Relaxed point defects in Cd2Zn3S2Se3 (P21)

Each is one defect in a periodic cell, named by the atoms that it adds and removes. Nearby atoms may have rearranged, and its site needn't be the most stable one. Unless it was free, the lattice is the bulk crystal's, which may come from another functional.

Zn in place of one S atom (Cd12S11Se18Zn19, charge -2), relaxed in r2SCAN:
60
Lattice="-7.0122 -6.652 0.017 -3.4821 6.652 -10.1446 3.53 -6.652 -10.1617" pbc="T T T"
Cd -6.52 -6.425 -18.936
Zn -4.552 -2.759 -18.647
Se -2.997 -4.208 -17.232
Cd -0.543 -3.359 -17.184
Zn -2.79 0.136 -17.188
S -0.687 -0.847 -16.948
Se -4.128 -7.542 -15.375
Se -4.154 -0.876 -15.385
Zn -6.426 -6.673 -15.169
Zn -4.032 -3.362 -15.184
Se 0.719 -4.255 -15.065
Se -6.33 -4.235 -15.001
Cd -2.869 -6.509 -13.289
S -2.817 -3.953 -13.29
S -2.911 2.639 -13.276
Zn -7.696 -3.306 -13.191
Zn -0.578 -3.316 -13.179
Se -7.494 -0.862 -13.202
Cd -2.96 0.087 -13.243
Se -0.483 -0.862 -13.144
Cd -3.91 -9.658 -11.334
S -4.164 -7.097 -11.197
Zn 0.781 -6.558 -11.238
Se -6.581 -4.147 -11.165
Se 0.565 -4.106 -11.192
Cd -4.096 -3.221 -11.19
Cd -4.33 3.343 -11.195
Zn -6.401 -6.592 -11.143
S -4.209 -0.656 -11.149
Zn -6.463 -0.001 -11.127
Se -6.837 2.43 -10.98
Zn -2.425 -10.908 -9.851
Se -0.437 -0.878 -9.153
S -2.896 2.603 -9.165
Se -0.351 -7.205 -9.143
S -2.779 -3.921 -9.111
Zn -7.682 -3.353 -9.145
Zn -0.5 -3.371 -9.101
Se -7.492 -0.95 -9.123
Cd -2.911 0.063 -9.068
Cd -2.923 -6.488 -9.035
Cd -3.378 -10.248 -7.452
Se -6.499 -4.249 -7.205
Zn -6.311 -6.716 -7.101
Se 0.79 -4.075 -7.115
Zn -6.423 -0.018 -7.149
S -4.125 -7.423 -7.016
Cd -4.064 -3.226 -7.023
S -4.165 -0.669 -6.957
Zn -2.991 -6.679 -5.15
Zn -7.551 -3.357 -5.202
Se -0.621 -0.871 -5.211
Zn -0.45 -3.326 -5.125
Zn -2.934 -0.056 -5.06
Se -2.77 -4.213 -4.936
S -6.337 -4.017 -3.397
Cd -6.492 -6.523 -2.979
Zn -4.134 -3.397 -3.016
Se -3.966 -0.897 -3.001
S -0.649 -0.805 -0.966

Zn in place of one S atom (Cd12S11Se18Zn19, charge -4), loosely relaxed in r2SCAN:
60
Lattice="-7.0122 -6.652 0.017 -3.4821 6.652 -10.1446 3.53 -6.652 -10.1617" pbc="T T T"
Zn -3.969 -3.29 -19.482
Cd -6.558 -6.236 -18.97
Se -2.978 -4.173 -17.289
Cd -0.554 -3.288 -17.161
Zn -2.847 0.069 -17.239
S -0.682 -0.779 -16.95
Se -4.125 -7.469 -15.376
Se -4.193 -0.809 -15.361
Zn -4.09 -3.277 -15.299
Zn -6.436 -6.605 -15.175
Se -6.343 -4.176 -15.062
Se 0.734 -4.187 -15.042
S -2.881 -3.884 -13.395
S -2.763 2.669 -13.382
Cd -2.896 -6.437 -13.257
Zn -7.564 -3.268 -13.203
Zn -0.649 -3.277 -13.203
Cd -2.946 0.117 -13.239
Se -0.442 -7.447 -13.131
Se -7.448 -0.819 -13.111
Se -0.47 -0.817 -13.141
Cd -4.033 -9.756 -11.255
Se -6.293 2.448 -11.277
Cd -3.945 3.537 -11.293
S -4.162 -7.056 -11.217
Se 0.412 -4.077 -11.197
Cd -4.034 -3.305 -11.161
Zn -6.368 -6.572 -11.121
Zn 0.754 -6.499 -11.142
Se -6.581 -4.112 -11.13
S -4.105 -0.704 -11.123
Zn -6.323 0.005 -11.093
Zn -2.692 -10.552 -9.337
Se -0.253 -7.419 -9.166
S -2.842 -4.136 -9.149
Zn -0.71 -3.345 -9.138
Zn -7.643 -3.237 -9.124
Se -7.473 -0.83 -9.122
Se -0.423 -0.846 -9.118
S -2.843 2.682 -9.132
Cd -2.968 -7.982 -8.995
Cd -2.875 0.136 -9.049
Cd -4.063 -10.066 -7.299
Se -6.531 -4.132 -7.16
Cd -4.017 -3.25 -7.162
Zn -6.374 -6.587 -7.05
Se 0.366 -4.149 -7.067
Zn -6.373 0.042 -7.133
S -4.132 -0.655 -6.955
S -4.232 -7.207 -6.783
Zn -7.529 -3.268 -5.127
Se -0.649 -0.789 -5.148
Zn -2.999 -6.525 -5.029
Zn -0.562 -3.244 -5.045
Zn -2.953 0.01 -5.042
Se -2.857 -4.077 -4.922
S -6.312 -3.915 -3.3
Cd -6.419 -6.419 -2.984
Zn -4.112 -3.261 -2.994
S -0.596 -0.636 -0.978

Zn in place of one S atom (Cd12S11Se18Zn19, charge +1, atomic moments summing to 0.5 μB), relaxed in r2SCAN:
60
Lattice="-7.0122 -6.652 0.017 -3.4821 6.652 -10.1446 3.53 -6.652 -10.1617" pbc="T T T"
Cd -6.44 -6.859 -19.274
Zn -3.751 -3.2 -19.137
Se -2.931 -4.214 -17.159
Cd -0.472 -3.214 -17.169
Zn -2.845 0.051 -17.247
S -0.61 -0.639 -17.129
Se -4.122 -7.523 -15.367
Se -4.122 -0.858 -15.377
Zn -6.4 -6.653 -15.21
Zn -4.035 -3.298 -15.154
Se 0.708 -4.209 -15.06
Se -6.302 -4.215 -14.986
S -2.849 -3.997 -13.29
S -2.841 2.655 -13.32
Cd -2.933 -6.549 -13.212
Zn -0.628 -3.314 -13.207
Se -7.448 -0.876 -13.176
Se -0.442 -0.869 -13.197
Cd -2.902 0.103 -13.239
Zn -7.629 -3.328 -13.116
Cd -4.129 -10.001 -11.376
Cd -4.142 3.387 -11.263
Zn -6.342 -6.66 -11.159
Zn 0.615 -6.634 -11.216
Se 0.407 -4.2 -11.169
Cd -4.074 -3.181 -11.203
Zn -6.365 0.005 -11.172
S -4.146 -7.415 -11.148
Se -6.516 -4.194 -11.117
S -4.147 -0.631 -11.146
Se -6.654 2.469 -11.103
Zn -2.774 -10.581 -9.199
Se -0.441 -7.471 -9.151
Se -0.441 -0.867 -9.171
S -2.863 2.705 -9.157
Cd -2.952 -6.523 -9.093
S -2.831 -3.993 -9.129
Zn -7.633 -3.33 -9.128
Zn -0.617 -3.313 -9.127
Se -7.447 -0.843 -9.139
Cd -2.888 0.142 -9.068
Zn -6.396 -6.649 -7.12
Se -6.517 -4.188 -7.133
Se 0.574 -4.154 -7.142
Zn -6.358 -0.027 -7.081
S -4.146 -7.284 -6.972
Cd -4.056 -3.221 -7.043
S -4.131 -0.666 -6.99
Cd -3.982 -9.81 -6.912
Se -0.648 -0.879 -5.245
Zn -2.933 -6.637 -5.077
Zn -7.557 -3.323 -5.104
Zn -0.517 -3.327 -5.086
Zn -2.94 -0.003 -5.095
Se -2.806 -4.196 -4.924
S -6.326 -4.018 -3.268
Cd -6.415 -6.553 -3.129
Zn -4.132 -3.297 -3.07
Se -3.995 -0.863 -3.055
S -0.706 -0.694 -1.088

Zn in place of one S atom (Cd12S11Se18Zn19, charge +3, atomic moments summing to 0.6 μB), relaxed in r2SCAN:
60
Lattice="-7.0122 -6.652 0.017 -3.4821 6.652 -10.1446 3.53 -6.652 -10.1617" pbc="T T T"
Zn -3.506 -3.236 -19.267
Se -2.986 -4.291 -17.226
Zn -2.823 -0.066 -17.244
Cd -0.511 -3.332 -17.118
S -0.605 -0.752 -17.104
Se -4.084 -0.911 -15.36
Se -4.068 -7.556 -15.323
Zn -6.36 -6.739 -15.24
Zn -3.996 -3.326 -15.203
Se -6.245 -4.296 -15.081
Se 0.749 -4.285 -15.045
S -2.786 2.575 -13.36
S -2.813 -4.045 -13.335
Zn -7.609 -3.34 -13.282
Cd -2.852 -6.575 -13.193
Zn -0.593 -3.429 -13.196
Se -0.384 -0.977 -13.225
Se -7.405 -0.917 -13.221
Cd -2.844 0.031 -13.235
Cd -4.296 -9.767 -11.637
Cd -4.057 3.339 -11.316
Zn -6.36 -6.745 -11.246
Zn 0.682 -6.706 -11.199
Se -6.532 -4.201 -11.219
Cd -3.973 -3.226 -11.246
Zn -6.286 -0.093 -11.206
Se -6.536 2.371 -11.163
Se 0.485 -4.263 -11.133
S -4.067 -0.71 -11.139
S -4.015 -7.367 -11.027
Se -0.451 -7.535 -9.158
Se -0.424 -0.915 -9.161
Zn -2.728 -6.714 -9.078
Cd -5.167 -5.387 -9.122
S -2.727 -4.23 -9.139
Zn -7.627 -3.355 -9.126
Zn -0.541 -3.346 -9.123
Se -7.322 -0.919 -9.14
Cd -2.876 0.133 -9.061
S -2.845 2.691 -9.139
Cd -9.873 -0.61 -9.039
S -4.007 -7.342 -7.102
Se 0.504 -4.27 -7.123
Zn -6.301 -0.103 -7.059
Zn -6.388 -6.753 -7.02
Se -6.529 -4.202 -7.026
Cd -3.956 -3.233 -7.028
S -4.066 -0.711 -6.978
Cd -4.267 -9.774 -6.64
Se -0.593 -0.969 -5.181
Zn -2.884 -6.699 -5.12
Zn -0.558 -3.428 -5.058
Zn -2.882 -0.071 -5.075
Zn -7.554 -3.327 -4.955
Se -2.833 -4.265 -4.908
S -6.286 -4.076 -3.155
Cd -6.371 -6.616 -3.063
Zn -4.09 -3.32 -3.034
Se -3.937 -0.907 -3.034
S -0.645 -0.738 -1.03

Zn in place of one S atom (Cd12S11Se18Zn19, charge -1, atomic moments summing to 0.5 μB), relaxed in r2SCAN:
60
Lattice="-7.0122 -6.652 0.017 -3.4821 6.652 -10.1446 3.53 -6.652 -10.1617" pbc="T T T"
Cd -6.453 -6.587 -19.268
Zn -4.444 -2.853 -18.386
Cd -0.468 -3.232 -17.195
Zn -2.768 0.155 -17.242
Se -2.89 -4.226 -17.109
S -0.6 -0.703 -17.122
Se -4.135 -7.536 -15.362
Se -4.112 -0.877 -15.411
Zn -6.42 -6.633 -15.237
Se -6.354 -4.196 -15.074
Se 0.703 -4.236 -15.066
Zn -4.041 -3.373 -15.11
Cd -2.931 0.093 -13.254
S -2.897 2.646 -13.28
Cd -2.924 -6.54 -13.231
S -2.84 -3.978 -13.229
Zn -7.666 -3.337 -13.19
Zn -0.606 -3.314 -13.197
Se -7.475 -0.88 -13.195
Se -0.458 -0.863 -13.204
Cd -4.069 -9.904 -11.288
S -4.151 -7.295 -11.154
Zn -6.355 -6.644 -11.174
Zn 0.68 -6.631 -11.237
Se -6.54 -4.193 -11.174
Se 0.452 -4.18 -11.177
Cd -4.1 -3.16 -11.158
S -4.207 -0.605 -11.162
Cd -4.329 3.294 -11.197
Zn -6.467 0.025 -11.139
Se -6.88 2.454 -10.95
Zn -2.337 -10.868 -9.733
Zn -7.65 -3.387 -9.162
Se -0.441 -0.864 -9.177
S -2.88 2.627 -9.171
Se -0.385 -7.314 -9.124
Cd -2.913 -6.469 -9.072
S -2.797 -3.92 -9.096
Zn -0.535 -3.337 -9.084
Se -7.445 -0.963 -9.124
Cd -2.913 0.081 -9.066
Cd -3.477 -9.847 -7.409
Se -6.52 -4.22 -7.161
Zn -6.37 -6.677 -7.115
Se 0.806 -4.051 -7.146
Zn -6.404 -0.043 -7.115
S -4.139 -7.296 -6.996
Cd -4.067 -3.241 -6.998
S -4.157 -0.683 -6.972
Se -0.652 -0.877 -5.242
Zn -2.944 -6.659 -5.106
Zn -7.563 -3.346 -5.137
Zn -0.437 -3.326 -5.128
Zn -2.959 -0.035 -5.077
Se -2.759 -4.205 -4.907
S -6.351 -4.025 -3.315
Cd -6.466 -6.556 -3.061
Zn -4.135 -3.38 -3.007
Se -4.006 -0.9 -3.037
S -0.719 -0.834 -1.079

Zn in place of one S atom (Cd12S11Se18Zn19, charge -3, atomic moments summing to 0.5 μB), relaxed in r2SCAN:
60
Lattice="-7.0122 -6.652 0.017 -3.4821 6.652 -10.1446 3.53 -6.652 -10.1617" pbc="T T T"
Zn -3.991 -3.079 -19.327
Cd -6.548 -6.29 -19.073
Se -3.021 -4.168 -17.273
Cd -0.576 -3.272 -17.177
Zn -2.79 0.121 -17.209
S -0.646 -0.758 -16.994
Se -4.112 -7.471 -15.376
Se -4.171 -0.809 -15.383
Zn -6.421 -6.634 -15.187
Zn -4.054 -3.27 -15.236
Se 0.707 -4.188 -15.068
Se -6.291 -4.208 -14.923
S -2.843 -3.889 -13.343
S -2.81 2.67 -13.346
Se -0.457 -7.451 -13.159
Cd -2.911 -6.439 -13.239
Zn -0.607 -3.276 -13.177
Se -0.476 -0.818 -13.154
Cd -2.948 0.113 -13.239
Zn -7.606 -3.275 -13.125
Se -7.446 -0.823 -13.14
Cd -3.901 -9.838 -11.321
Cd -4.085 3.457 -11.276
S -4.181 -7.143 -11.23
Zn 0.768 -6.501 -11.214
Se 0.51 -4.074 -11.197
Se -6.504 2.487 -11.173
Zn -6.372 -6.583 -11.13
Se -6.56 -4.123 -11.097
Cd -4.028 -3.257 -11.133
S -4.158 -0.663 -11.136
Zn -6.384 0.026 -11.097
Zn -2.768 -10.548 -9.229
Se -0.24 -7.3 -9.163
S -2.805 -4.133 -9.153
Zn -0.661 -3.362 -9.144
Zn -7.674 -3.257 -9.123
Se -0.442 -0.858 -9.14
Se -7.514 -0.842 -9.132
Cd -2.892 0.125 -9.062
S -2.877 2.673 -9.141
Cd -2.915 -7.942 -9.049
Se -6.528 -4.135 -7.172
Cd -4.005 -3.255 -7.166
Zn -6.401 0.025 -7.153
Cd -3.898 -9.954 -7.061
Zn -6.394 -6.591 -7.09
Se 0.503 -4.098 -7.076
S -4.158 -0.658 -6.974
S -4.226 -7.214 -6.848
Zn -7.562 -3.269 -5.161
Se -0.663 -0.805 -5.194
Zn -2.983 -6.556 -5.068
Zn -0.543 -3.26 -5.071
Zn -2.966 0.006 -5.069
Se -2.834 -4.106 -4.923
S -6.311 -3.964 -3.372
Cd -6.425 -6.472 -3.037
Zn -4.129 -3.259 -3.031
S -0.614 -0.694 -1.032

Zn in place of one Se atom (Cd12S12Se17Zn19, charge +2), loosely relaxed in r2SCAN:
60
Lattice="-7.0122 -6.652 0.017 -3.4821 6.652 -10.1446 3.53 -6.652 -10.1617" pbc="T T T"
Zn -4.098 -3.272 -19.275
Cd -6.345 -6.577 -19.224
Se -3.01 -4.217 -17.276
Zn -2.843 -0.026 -17.255
Cd -0.527 -3.262 -17.249
S -0.604 -0.671 -17.145
Se -4.06 -7.522 -15.334
Se -4.125 -0.894 -15.35
Zn -6.402 -7.054 -15.236
Zn -3.715 -3.252 -15.224
Se 0.682 -4.181 -15.082
Zn -5.896 -4.51 -14.292
S -2.814 -4.009 -13.262
S -2.869 2.641 -13.323
Cd -2.833 -6.584 -13.175
Se -0.453 -0.866 -13.154
Se -7.443 -0.84 -13.161
Cd -2.928 0.098 -13.213
Zn -0.545 -3.357 -13.14
Zn -7.858 -3.149 -12.842
Cd -4.042 -9.876 -11.249
Zn 0.686 -6.655 -11.162
Se -6.516 -4.217 -11.154
Cd -4.067 -3.159 -11.176
Cd -4.124 3.432 -11.2
S -4.115 -7.325 -11.124
Zn -6.328 -6.7 -11.107
Se 0.513 -4.198 -11.114
S -4.131 -0.641 -11.128
Zn -6.341 0.027 -11.121
Se -6.557 2.463 -11.115
S -2.825 2.642 -9.16
S -2.805 -10.679 -9.139
Se -0.422 -7.501 -9.143
Cd -2.867 -6.501 -9.061
S -2.845 -3.976 -9.123
Zn -7.637 -3.325 -9.07
Zn -0.632 -3.337 -9.131
Se -7.423 -0.888 -9.129
Se -0.419 -0.889 -9.133
Cd -2.876 0.099 -9.037
Cd -4.322 -9.717 -7.45
Zn -6.393 -6.634 -7.085
Se -6.507 -4.19 -7.093
Se 0.44 -4.229 -7.072
Zn -6.339 -0.028 -7.114
S -4.14 -7.292 -6.973
Cd -4.051 -3.211 -7.022
S -4.119 -0.665 -6.952
Se -0.637 -0.857 -5.209
Zn -2.939 -6.668 -5.088
Zn -0.587 -3.284 -5.051
Zn -2.932 0.01 -5.066
Zn -7.549 -3.362 -5.042
Se -2.839 -4.23 -4.911
S -6.341 -3.991 -3.166
Cd -6.454 -6.527 -3.064
Zn -4.112 -3.326 -3.025
Se -3.925 -0.879 -3.016
S -0.634 -0.681 -0.998

Zn in place of one Se atom (Cd12S12Se17Zn19, charge +4), relaxed in r2SCAN:
60
Lattice="-7.0122 -6.652 0.017 -3.4821 6.652 -10.1446 3.53 -6.652 -10.1617" pbc="T T T"
Zn -4.14 -3.209 -19.336
Cd -6.338 -6.486 -19.249
Cd -0.594 -3.348 -17.413
Se -3.094 -4.168 -17.31
S -0.701 -0.753 -17.309
Zn -2.917 -0.01 -17.307
Se -4.133 -0.847 -15.362
Zn 0.359 -0.822 -15.383
Se -4.212 -7.36 -15.219
Se 0.69 -4.11 -15.18
Zn -3.479 -3.115 -15.24
S -2.728 -4 -13.311
S -2.91 2.704 -13.344
Zn -5.341 -6.299 -13.202
Zn -0.483 -3.42 -13.17
Se -7.465 -0.808 -13.162
Cd -2.999 0.204 -13.235
Cd -2.514 -6.519 -13.119
Se -0.53 -0.926 -13.143
Zn -7.904 -3.104 -12.914
Se -6.193 -4.401 -11.882
Cd -4.044 -9.894 -11.252
Cd -4.176 3.515 -11.254
S -4.171 -7.297 -11.223
Cd -3.972 -3.085 -11.247
Zn -6.341 0.04 -11.157
Zn 0.73 -6.608 -11.138
Se 0.511 -4.166 -11.11
S -4.138 -0.605 -11.145
Se -6.567 2.467 -11.111
Zn -6.422 -6.643 -10.825
S -2.792 2.623 -9.285
Se -0.492 -7.452 -9.203
S -2.833 -10.611 -9.135
Cd -2.899 -6.418 -9.081
S -2.89 -3.912 -9.147
Zn -0.657 -3.359 -9.124
Se -7.423 -0.825 -9.101
Se -0.506 -0.874 -9.005
Cd -2.974 0.099 -9.015
Zn -7.846 -3.121 -8.688
Cd -4.389 -9.628 -7.506
Se 0.429 -4.214 -7.086
Zn -6.38 0.074 -7.087
S -4.158 -7.221 -7.013
Zn -6.393 -6.56 -7.022
Se -6.491 -4.109 -7.033
Cd -4.028 -3.142 -7.014
S -4.188 -0.606 -6.902
Se -0.625 -0.817 -5.197
Zn -2.971 -6.665 -5.099
Zn -0.609 -3.246 -5.09
Zn -2.886 0.068 -5.1
Zn -7.547 -3.297 -4.984
Se -2.836 -4.229 -4.944
S -6.328 -3.928 -3.157
Cd -6.455 -6.468 -3.062
Zn -4.079 -3.365 -3.044
Se -3.76 -0.914 -3.03
S -0.609 -0.626 -0.997

Zn in place of one Se atom (Cd12S12Se17Zn19, charge -2), relaxed in r2SCAN:
60
Lattice="-7.0122 -6.652 0.017 -3.4821 6.652 -10.1446 3.53 -6.652 -10.1617" pbc="T T T"
Zn -3.575 -3.206 -19.292
Cd -6.248 -6.428 -19.217
Zn -3.322 -4.542 -17.365
Zn -2.822 0.147 -17.271
Cd -1.354 -2.927 -17.221
S -0.565 -0.46 -17.164
Se -4.092 -0.847 -15.406
Se -4.196 -7.729 -15.216
Zn -6.383 -6.588 -15.21
Se 0.528 -4.189 -15.24
Zn -3.344 -3.378 -15.233
Se -6.059 -4.161 -15.064
Zn -7.519 -3.365 -13.274
Cd -2.933 0.13 -13.265
S -2.781 2.692 -13.34
Cd -2.912 -6.561 -13.241
Zn -0.512 -3.352 -13.207
Se -7.426 -0.891 -13.206
Se -0.473 -0.866 -13.21
S -2.746 -4.025 -13.077
Se -6.483 2.448 -11.311
Zn -6.386 -6.68 -11.175
Zn 0.701 -6.587 -11.195
S -4.136 -0.656 -11.152
Zn -6.365 -0.009 -11.154
Cd -4.016 3.412 -11.183
Cd -3.94 -9.884 -11.14
S -4.159 -7.327 -11.134
Se -6.588 -4.232 -11.142
Se 0.575 -4.13 -11.147
Cd -4.149 -3.203 -11.144
Se -0.418 -7.37 -9.189
Zn -0.609 -3.289 -9.157
Se -7.46 -1.035 -9.211
Se -0.518 -0.833 -9.161
S -2.558 -10.542 -9.127
Cd -2.912 -6.53 -9.067
S -2.829 -3.982 -9.109
Zn -7.801 -3.44 -9.13
Cd -3.021 0.164 -8.995
S -3.02 2.686 -8.978
Zn -6.391 -6.676 -7.109
Se -6.578 -4.231 -7.103
Se 0.563 -4.054 -7.129
Cd -4.131 -3.236 -7.067
Cd -3.885 -9.929 -7.045
S -4.15 -7.341 -6.982
Zn -6.602 -0.164 -7.008
S -4.252 -0.718 -6.946
Se -0.693 -0.835 -5.214
Zn -2.904 -6.666 -5.112
Zn -0.529 -3.284 -5.07
Zn -3.033 0.04 -5.102
Se -2.813 -4.206 -5.007
Zn -7.689 -3.511 -4.993
S -6.349 -4.057 -3.151
Cd -6.416 -6.603 -3.06
Zn -4.122 -3.34 -3.128
Se -3.965 -0.877 -3.02
S -0.621 -0.66 -0.972

Zn in place of one Se atom (Cd12S12Se17Zn19, charge -4), relaxed in r2SCAN:
60
Lattice="-7.0122 -6.652 0.017 -3.4821 6.652 -10.1446 3.53 -6.652 -10.1617" pbc="T T T"
Zn -4.164 -3.338 -19.212
Cd -6.345 -6.427 -19.077
Se -2.857 -4.224 -17.34
Cd -0.454 -3.201 -17.208
Zn -2.785 0.128 -17.224
S -0.582 -0.691 -17.067
Cd -7.071 -3.2 -16.43
Zn -4.314 -3.271 -15.513
Se -4.062 -7.686 -15.412
Se -4.061 -0.739 -15.354
Zn -6.427 -6.69 -15.069
Se 0.719 -4.231 -15.047
Zn -6.019 -4.51 -14.493
Zn -7.925 -3.338 -13.76
S -2.834 -4 -13.446
Cd -3.019 -6.504 -13.299
Se -7.428 -0.83 -13.152
Cd -2.839 0.131 -13.199
S -3.102 2.676 -13.229
Zn -0.638 -3.486 -13.082
Se -0.498 -1.067 -13.057
Cd -4.123 -3.271 -11.376
Se -6.606 -4.174 -11.299
S -4.135 -7.323 -11.151
Zn -6.358 -6.603 -11.177
Cd -3.993 -9.895 -11.087
Zn 0.684 -6.681 -11.125
Se 0.541 -4.245 -11.078
S -4.144 -0.682 -11.137
Zn -6.361 0.026 -11.141
Se -6.604 2.484 -11.097
Cd -4.162 3.486 -11.084
S -2.835 -3.96 -9.228
Zn -7.551 -3.38 -9.221
Se -0.399 -7.517 -9.099
Cd -2.875 -6.521 -9.069
Zn -0.585 -3.355 -9.073
Se -7.444 -0.893 -9.136
Se -0.393 -0.884 -9.136
Cd -2.858 0.077 -9.08
S -2.783 2.621 -9.137
S -2.895 -10.557 -8.907
Cd -4.102 -3.246 -7.151
Zn -6.31 -6.704 -7.082
Se -6.534 -4.254 -7.138
Se 0.635 -4.091 -7.112
Zn -6.363 -0.019 -7.094
S -4.081 -7.268 -6.972
S -4.104 -0.682 -6.968
Se -0.614 -0.881 -5.188
Zn -2.92 -6.603 -5.067
Zn -0.571 -3.381 -5.126
Zn -2.916 -0.013 -5.055
Se -2.903 -4.14 -4.969
Zn -7.487 -3.434 -5.039
S -6.349 -4.015 -3.104
Cd -6.384 -6.563 -3.022
Zn -4.132 -3.306 -3.02
Se -3.997 -0.848 -2.997
S -0.607 -0.627 -0.919

Zn in place of one Se atom (Cd12S12Se17Zn19, charge +1, atomic moments summing to 0.5 μB), relaxed in r2SCAN:
60
Lattice="-7.0122 -6.652 0.017 -3.4821 6.652 -10.1446 3.53 -6.652 -10.1617" pbc="T T T"
Cd -6.347 -6.599 -19.218
Zn -4.048 -3.325 -19.234
Zn -2.826 -0.025 -17.295
Se -3.053 -4.212 -17.179
Cd -0.557 -3.343 -17.217
S -0.645 -0.788 -17.221
Se -4.189 -7.5 -15.339
Zn -6.574 -6.789 -15.296
Se -4.069 -0.77 -15.334
Se 0.695 -4.211 -15.061
Zn -3.938 -3.164 -15.113
Zn -6.125 -4.36 -15.032
S -2.799 -4.006 -13.276
S -2.796 2.66 -13.314
Cd -2.906 -6.567 -13.224
Se -0.437 -0.906 -13.167
Se -7.427 -0.82 -13.159
Cd -2.865 0.11 -13.165
Zn -0.562 -3.363 -13.141
Zn -7.731 -3.165 -12.888
Cd -4.043 -9.882 -11.199
Zn 0.676 -6.66 -11.16
Cd -4.036 -3.209 -11.193
Cd -4.069 3.427 -11.197
S -4.115 -7.334 -11.122
Zn -6.333 -6.707 -11.147
Se -6.493 -4.226 -11.142
Se 0.516 -4.204 -11.108
S -4.119 -0.672 -11.117
Zn -6.325 0.009 -11.106
Se -6.518 2.458 -11.107
Se -0.438 -7.531 -9.154
S -2.781 -10.696 -9.108
S -2.826 -3.991 -9.095
Zn -7.607 -3.354 -9.077
Zn -0.608 -3.326 -9.117
Se -7.416 -0.905 -9.118
Se -0.402 -0.88 -9.13
S -2.809 2.622 -9.139
Cd -2.884 -6.529 -9.047
Cd -2.874 0.078 -9.025
Cd -4.158 -9.837 -7.219
Zn -6.358 -6.653 -7.078
Se -6.499 -4.198 -7.061
Se 0.487 -4.217 -7.076
Zn -6.393 -0.025 -7.06
Cd -4.052 -3.199 -7.013
S -4.112 -7.342 -6.935
S -4.148 -0.653 -6.938
Se -0.631 -0.865 -5.208
Zn -2.895 -6.635 -5.076
Zn -7.568 -3.316 -5.023
Zn -0.544 -3.3 -5.037
Zn -2.935 -0.005 -5.049
Se -2.823 -4.197 -4.896
Cd -6.44 -6.52 -3.071
S -6.346 -3.979 -3.144
Zn -4.114 -3.317 -3.002
Se -3.969 -0.871 -3.007
S -0.636 -0.682 -1.013

Zn in place of one Se atom (Cd12S12Se17Zn19, charge +3, atomic moments summing to 0.6 μB), loosely relaxed in r2SCAN:
60
Lattice="-7.0122 -6.652 0.017 -3.4821 6.652 -10.1446 3.53 -6.652 -10.1617" pbc="T T T"
Zn -4.118 -3.245 -19.3
Cd -6.349 -6.543 -19.223
Se -3.001 -4.207 -17.321
Cd -0.518 -3.226 -17.299
Zn -2.829 -0.004 -17.27
S -0.587 -0.64 -17.134
Se -4.064 -7.539 -15.386
Se -4.113 -0.864 -15.369
Zn -3.511 -3.152 -15.28
Zn -6.397 -7.045 -15.212
Se 0.648 -4.174 -15.116
Cd -2.747 -6.687 -13.257
Zn -5.461 -5.271 -13.317
S -2.919 -4.061 -13.285
S -2.89 2.672 -13.337
Zn -0.585 -3.427 -13.158
Se -7.45 -0.808 -13.183
Cd -2.947 0.15 -13.238
Se -0.505 -0.916 -13.15
Zn -7.936 -3.069 -12.79
Cd -4.069 -9.87 -11.285
S -4.159 -7.281 -11.208
Zn 0.69 -6.641 -11.153
Se -6.488 -4.232 -11.24
Zn -6.353 0.055 -11.158
Cd -4.162 3.473 -11.232
Se 0.482 -4.187 -11.126
Cd -4.04 -3.067 -11.145
S -4.135 -0.583 -11.147
Se -6.575 2.48 -11.126
Zn -6.412 -6.811 -11.05
S -2.826 -10.648 -9.178
Se -0.429 -7.482 -9.151
Se -7.423 -0.863 -9.16
S -2.817 2.667 -9.211
Cd -2.881 -6.5 -9.111
S -2.874 -3.979 -9.134
Zn -0.661 -3.364 -9.126
Se -0.461 -0.906 -9.085
Zn -7.683 -3.256 -8.968
Cd -2.901 0.133 -9.04
Cd -4.361 -9.686 -7.516
Zn -6.383 -6.625 -7.072
Se -6.502 -4.186 -7.099
Se 0.432 -4.217 -7.082
Zn -6.329 -0.011 -7.148
S -4.139 -7.275 -7.013
Cd -4.047 -3.2 -7.02
S -4.125 -0.659 -6.967
Se -0.633 -0.835 -5.209
Zn -2.947 -6.672 -5.123
Zn -7.573 -3.376 -5.056
Zn -0.598 -3.257 -5.072
Zn -2.923 0.023 -5.101
Se -2.835 -4.237 -4.926
S -6.351 -3.964 -3.187
Cd -6.464 -6.497 -3.063
Zn -4.113 -3.335 -3.047
Se -3.86 -0.889 -3.032
S -0.632 -0.65 -0.994
